Relaxed structures from a DFT study of aniline adsorbed on bare rutile TiO2(110)

They can include metastable forms and reference structures, such as a clean host or a free molecule. Learned potentials proposed many of the starting structures, and made any amorphous part.

A slab (C6H19NO78Ti36), relaxed in r2SCAN+rVV10 with the first 54 atoms held:
140
Lattice="10.9719 0 0 3.3121 10.4601 0 0 0 31" pbc="T T F"
H 0.693 0.504 5
H 3.074 2.247 5
H 5.455 3.991 5
H 7.835 5.734 5
H 10.216 7.477 5
H 12.597 9.221 5
H 6.201 1.511 5.433
O 2.484 1.582 5.391
O 4.865 3.325 5.391
H 8.581 3.255 5.433
H 10.962 4.998 5.433
O 7.245 5.068 5.391
H 2.371 6.741 5.433
O 9.626 6.812 5.391
H 4.751 8.485 5.433
O 12.007 8.555 5.391
H 7.132 10.228 5.433
O 3.415 10.299 5.391
O 6.676 0.872 6.001
O 9.057 2.615 6.001
O 11.438 4.358 6.001
O 2.846 6.102 6.001
O 5.227 7.845 6.001
O 7.608 9.588 6.001
Ti 0 0 7.27
Ti 5.486 0 7.27
O 9.032 0.152 7.27
O 4.321 1.591 7.27
Ti 2.381 1.743 7.27
Ti 7.867 1.743 7.27
O 11.413 1.895 7.27
O 6.701 3.335 7.27
Ti 4.761 3.487 7.27
Ti 10.247 3.487 7.27
O 2.821 3.639 7.27
O 9.082 5.078 7.27
Ti 1.656 5.23 7.27
Ti 7.142 5.23 7.27
O 5.202 5.382 7.27
O 11.463 6.821 7.27
Ti 4.037 6.973 7.27
Ti 9.523 6.973 7.27
O 7.583 7.125 7.27
O 2.871 8.565 7.27
Ti 6.417 8.717 7.27
Ti 11.903 8.717 7.27
O 9.963 8.869 7.27
O 5.252 10.308 7.27
O 6.676 0.872 8.538
O 9.057 2.615 8.538
O 11.438 4.358 8.538
O 2.846 6.102 8.538
O 5.227 7.845 8.538
O 7.608 9.588 8.538
O 2.397 1.726 9.302
O 4.783 3.472 9.304
O 7.163 5.214 9.3
O 9.556 6.967 9.303
O 11.933 8.709 9.315
O 3.322 10.438 9.315
Ti 8.383 6.083 10.437
Ti 1.205 0.823 10.458
O 11.023 2.438 10.547
Ti 3.599 2.573 10.457
O 2.431 4.175 10.539
Ti 5.993 4.321 10.464
O 4.816 5.92 10.539
O 7.198 7.667 10.536
Ti 10.783 7.829 10.499
O 9.572 9.413 10.549
Ti 13.116 9.54 10.529
O 8.641 0.697 10.56
O 4.737 1.027 10.559
O 7.119 2.773 10.56
O 9.504 4.517 10.558
O 11.886 6.255 10.566
O 3.295 7.998 10.576
O 5.673 9.743 10.562
Ti 6.706 0.838 10.678
Ti 9.087 2.587 10.677
Ti 11.464 4.329 10.676
Ti 2.881 6.062 10.671
Ti 5.258 7.814 10.668
Ti 7.637 9.559 10.674
O 2.398 1.741 11.839
O 4.773 3.478 11.841
O 7.156 5.225 11.839
O 9.525 6.967 11.831
O 0.024 0.01 11.854
O 11.909 8.704 11.859
O 6.683 0.859 12.527
O 9.075 2.609 12.525
O 11.465 4.337 12.53
O 2.883 6.047 12.521
O 5.272 7.809 12.517
O 7.63 9.564 12.53
Ti 2.391 1.731 13.628
Ti 4.779 3.466 13.632
Ti 7.161 5.217 13.626
Ti 9.535 6.958 13.616
Ti 3.33 10.449 13.669
O 2.894 8.583 13.841
Ti 11.925 8.702 13.758
O 9.078 0.109 13.914
O 11.429 6.816 13.924
O 4.31 1.617 13.964
Ti 7.88 1.735 13.992
O 11.47 1.857 13.953
O 6.687 3.359 13.959
Ti 10.264 3.472 14.005
O 2.875 3.589 13.986
O 9.066 5.101 13.955
Ti 1.671 5.203 13.998
O 5.245 5.321 13.973
Ti 4.068 6.943 13.963
O 7.624 7.064 13.972
Ti 6.442 8.702 13.998
O 9.993 8.801 13.974
O 5.256 10.339 13.951
Ti 8.809 10.448 14.002
O 6.7 0.848 15.07
O 9.068 2.604 15.064
O 11.454 4.351 15.08
O 2.828 6.155 15.07
O 5.232 7.83 15.058
O 7.622 9.574 15.079
N 12.205 8.553 16.031
H 12.781 7.708 16.065
H 3.869 9.068 16.16
H 11.302 8.355 16.448
C 3.238 9.848 16.574
C 12.828 9.672 16.668
H 1.583 0.657 17.044
C 0.507 0.536 17.11
C 8.732 0.162 17.312
H 7.657 0.033 17.36
C 10.698 1.498 17.735
C 9.327 1.296 17.843
H 11.151 2.398 18.131
H 8.707 2.042 18.324

A slab (C6H19NO78Ti36), relaxed in r2SCAN+rVV10 with the first 54 atoms held:
140
Lattice="10.9719 0 0 3.3121 10.4601 0 0 0 31" pbc="T T F"
H 0.693 0.504 5
H 3.074 2.247 5
H 5.455 3.991 5
H 7.835 5.734 5
H 10.216 7.477 5
H 12.597 9.221 5
H 6.201 1.511 5.433
O 2.484 1.582 5.391
O 4.865 3.325 5.391
H 8.581 3.255 5.433
H 10.962 4.998 5.433
O 7.245 5.068 5.391
H 2.371 6.741 5.433
O 9.626 6.812 5.391
H 4.751 8.485 5.433
O 12.007 8.555 5.391
H 7.132 10.228 5.433
O 3.415 10.299 5.391
O 6.676 0.872 6.001
O 9.057 2.615 6.001
O 11.438 4.358 6.001
O 2.846 6.102 6.001
O 5.227 7.845 6.001
O 7.608 9.588 6.001
Ti 0 0 7.27
Ti 5.486 0 7.27
O 9.032 0.152 7.27
O 4.321 1.591 7.27
Ti 2.381 1.743 7.27
Ti 7.867 1.743 7.27
O 11.413 1.895 7.27
O 6.701 3.335 7.27
Ti 4.761 3.487 7.27
Ti 10.247 3.487 7.27
O 2.821 3.639 7.27
O 9.082 5.078 7.27
Ti 1.656 5.23 7.27
Ti 7.142 5.23 7.27
O 5.202 5.382 7.27
O 11.463 6.821 7.27
Ti 4.037 6.973 7.27
Ti 9.523 6.973 7.27
O 7.583 7.125 7.27
O 2.871 8.565 7.27
Ti 6.417 8.717 7.27
Ti 11.903 8.717 7.27
O 9.963 8.869 7.27
O 5.252 10.308 7.27
O 6.676 0.872 8.538
O 9.057 2.615 8.538
O 11.438 4.358 8.538
O 2.846 6.102 8.538
O 5.227 7.845 8.538
O 7.608 9.588 8.538
O 2.391 1.721 9.315
O 4.779 3.469 9.302
O 7.164 5.215 9.304
O 9.544 6.958 9.3
O 11.938 8.71 9.303
O 3.342 10.452 9.315
Ti 10.766 7.826 10.438
O 8.641 0.696 10.549
Ti 1.213 0.824 10.529
Ti 3.584 2.569 10.458
O 2.433 4.182 10.547
Ti 5.981 4.317 10.457
O 4.812 5.919 10.539
Ti 8.372 6.069 10.464
O 7.197 7.663 10.538
O 9.579 9.411 10.536
Ti 13.161 9.577 10.5
O 4.743 1.026 10.562
O 11.023 2.441 10.561
O 7.119 2.771 10.558
O 9.501 4.517 10.559
O 11.886 6.261 10.558
O 3.296 7.998 10.566
O 5.676 9.741 10.576
Ti 6.705 0.842 10.674
Ti 9.087 2.584 10.678
Ti 11.467 4.33 10.677
Ti 2.874 6.074 10.677
Ti 5.26 7.807 10.671
Ti 7.64 9.559 10.667
O 4.78 3.485 11.839
O 7.155 5.222 11.841
O 9.538 6.968 11.838
O 11.908 8.71 11.831
O 2.407 1.752 11.854
O 3.318 10.449 11.86
O 6.701 0.847 12.529
O 9.064 2.603 12.526
O 11.457 4.353 12.525
O 2.875 6.082 12.53
O 5.265 7.791 12.521
O 7.653 9.552 12.515
Ti 4.774 3.476 13.628
Ti 7.161 5.21 13.631
Ti 9.544 6.96 13.626
Ti 11.92 8.7 13.617
Ti 2.404 1.729 13.67
O 5.276 10.325 13.842
Ti 3.333 10.451 13.759
O 4.329 1.622 13.946
O 11.463 1.856 13.911
O 2.841 8.563 13.93
O 9.063 0.085 13.973
Ti 7.879 1.733 14.002
O 6.693 3.361 13.964
Ti 10.263 3.479 13.991
O 2.881 3.6 13.954
O 9.069 5.102 13.959
Ti 1.676 5.215 14.004
O 5.257 5.333 13.986
O 11.449 6.844 13.955
Ti 4.053 6.949 14
O 7.628 7.064 13.972
Ti 6.45 8.686 13.961
O 10.008 8.808 13.972
Ti 8.827 10.444 13.996
O 6.692 0.858 15.078
O 9.085 2.589 15.071
O 11.45 4.349 15.063
O 2.865 6.094 15.081
O 5.211 7.899 15.071
O 7.618 9.569 15.055
N 3.613 10.331 16.038
H 4.162 9.469 16.085
H 2.951 0.297 16.156
H 13.674 10.169 16.456
C 2.349 1.102 16.562
C 0.961 0.977 16.66
H 4.053 2.312 17.013
C 2.973 2.234 17.084
H 10.108 1.876 17.346
C 11.187 1.962 17.295
C 2.231 3.231 17.7
C 11.825 3.08 17.812
H 2.717 4.118 18.084
H 11.234 3.854 18.284

A slab (C6H19NO78Ti36), relaxed in r2SCAN+rVV10 with the first 54 atoms held:
140
Lattice="10.9719 0 0 3.3121 10.4601 0 0 0 31" pbc="T T F"
H 0.693 0.504 5
H 3.074 2.247 5
H 5.455 3.991 5
H 7.835 5.734 5
H 10.216 7.477 5
H 12.597 9.221 5
H 6.201 1.511 5.433
O 2.484 1.582 5.391
O 4.865 3.325 5.391
H 8.581 3.255 5.433
H 10.962 4.998 5.433
O 7.245 5.068 5.391
H 2.371 6.741 5.433
O 9.626 6.812 5.391
H 4.751 8.485 5.433
O 12.007 8.555 5.391
H 7.132 10.228 5.433
O 3.415 10.299 5.391
O 6.676 0.872 6.001
O 9.057 2.615 6.001
O 11.438 4.358 6.001
O 2.846 6.102 6.001
O 5.227 7.845 6.001
O 7.608 9.588 6.001
Ti 0 0 7.27
Ti 5.486 0 7.27
O 9.032 0.152 7.27
O 4.321 1.591 7.27
Ti 2.381 1.743 7.27
Ti 7.867 1.743 7.27
O 11.413 1.895 7.27
O 6.701 3.335 7.27
Ti 4.761 3.487 7.27
Ti 10.247 3.487 7.27
O 2.821 3.639 7.27
O 9.082 5.078 7.27
Ti 1.656 5.23 7.27
Ti 7.142 5.23 7.27
O 5.202 5.382 7.27
O 11.463 6.821 7.27
Ti 4.037 6.973 7.27
Ti 9.523 6.973 7.27
O 7.583 7.125 7.27
O 2.871 8.565 7.27
Ti 6.417 8.717 7.27
Ti 11.903 8.717 7.27
O 9.963 8.869 7.27
O 5.252 10.308 7.27
O 6.676 0.872 8.538
O 9.057 2.615 8.538
O 11.438 4.358 8.538
O 2.846 6.102 8.538
O 5.227 7.845 8.538
O 7.608 9.588 8.538
O 2.395 1.718 9.307
O 4.784 3.468 9.301
O 7.167 5.213 9.301
O 9.556 6.961 9.303
O 11.939 8.708 9.319
O 3.328 10.436 9.321
O 8.643 0.693 10.55
Ti 1.209 0.824 10.488
O 11.025 2.437 10.544
Ti 3.597 2.572 10.452
O 2.432 4.173 10.534
Ti 5.991 4.321 10.462
O 4.818 5.918 10.535
Ti 8.38 6.074 10.452
O 7.202 7.665 10.533
Ti 10.769 7.824 10.475
O 9.574 9.409 10.54
Ti 13.137 9.554 10.52
O 4.739 1.025 10.562
O 7.121 2.771 10.562
O 9.505 4.516 10.562
O 11.887 6.257 10.567
O 3.295 7.998 10.584
O 5.673 9.741 10.57
Ti 6.708 0.837 10.675
Ti 9.09 2.582 10.677
Ti 11.469 4.328 10.677
Ti 2.88 6.065 10.671
Ti 5.264 7.81 10.673
Ti 7.638 9.558 10.676
O 2.395 1.742 11.841
O 4.773 3.478 11.835
O 7.16 5.227 11.835
O 9.533 6.972 11.836
O 0.015 0.011 11.875
O 11.898 8.713 11.868
O 6.704 0.839 12.521
O 9.085 2.586 12.521
O 11.469 4.329 12.526
O 2.884 6.041 12.515
O 5.288 7.8 12.517
O 7.639 9.557 12.528
Ti 2.397 1.728 13.633
Ti 4.788 3.457 13.625
Ti 7.174 5.207 13.626
Ti 9.548 6.962 13.626
Ti 11.946 8.687 13.695
Ti 3.339 10.428 13.716
O 2.888 8.552 13.821
O 4.312 1.608 13.942
O 6.698 3.355 13.934
O 9.082 5.102 13.94
O 11.452 6.825 13.948
O 9.085 0.085 13.975
Ti 7.896 1.723 13.992
O 11.472 1.841 13.982
Ti 10.277 3.473 13.998
O 2.881 3.576 13.978
Ti 1.685 5.202 14.005
O 5.263 5.314 13.963
Ti 4.08 6.928 13.963
O 7.641 7.061 13.984
Ti 6.449 8.693 14.008
O 10.013 8.802 13.993
O 5.265 10.33 13.953
Ti 8.821 10.435 13.991
O 6.667 0.894 15.057
O 9.056 2.634 15.055
O 11.46 4.342 15.077
O 2.876 6.092 15.055
O 5.24 7.826 15.056
O 7.637 9.571 15.083
H 3.314 7.948 16.493
C 13.646 8.802 16.654
C 3.226 10.08 16.715
H 4.301 10.208 16.652
H 11.877 7.592 16.754
C 12.278 8.601 16.784
C 10.044 0.694 17.03
H 9.698 8.633 17.03
H 10.45 1.695 17.112
C 11.436 9.684 17.11
C 8.694 0.502 17.238
H 9.509 10.288 17.189
N 10.105 9.493 17.358
H 8.056 1.343 17.478
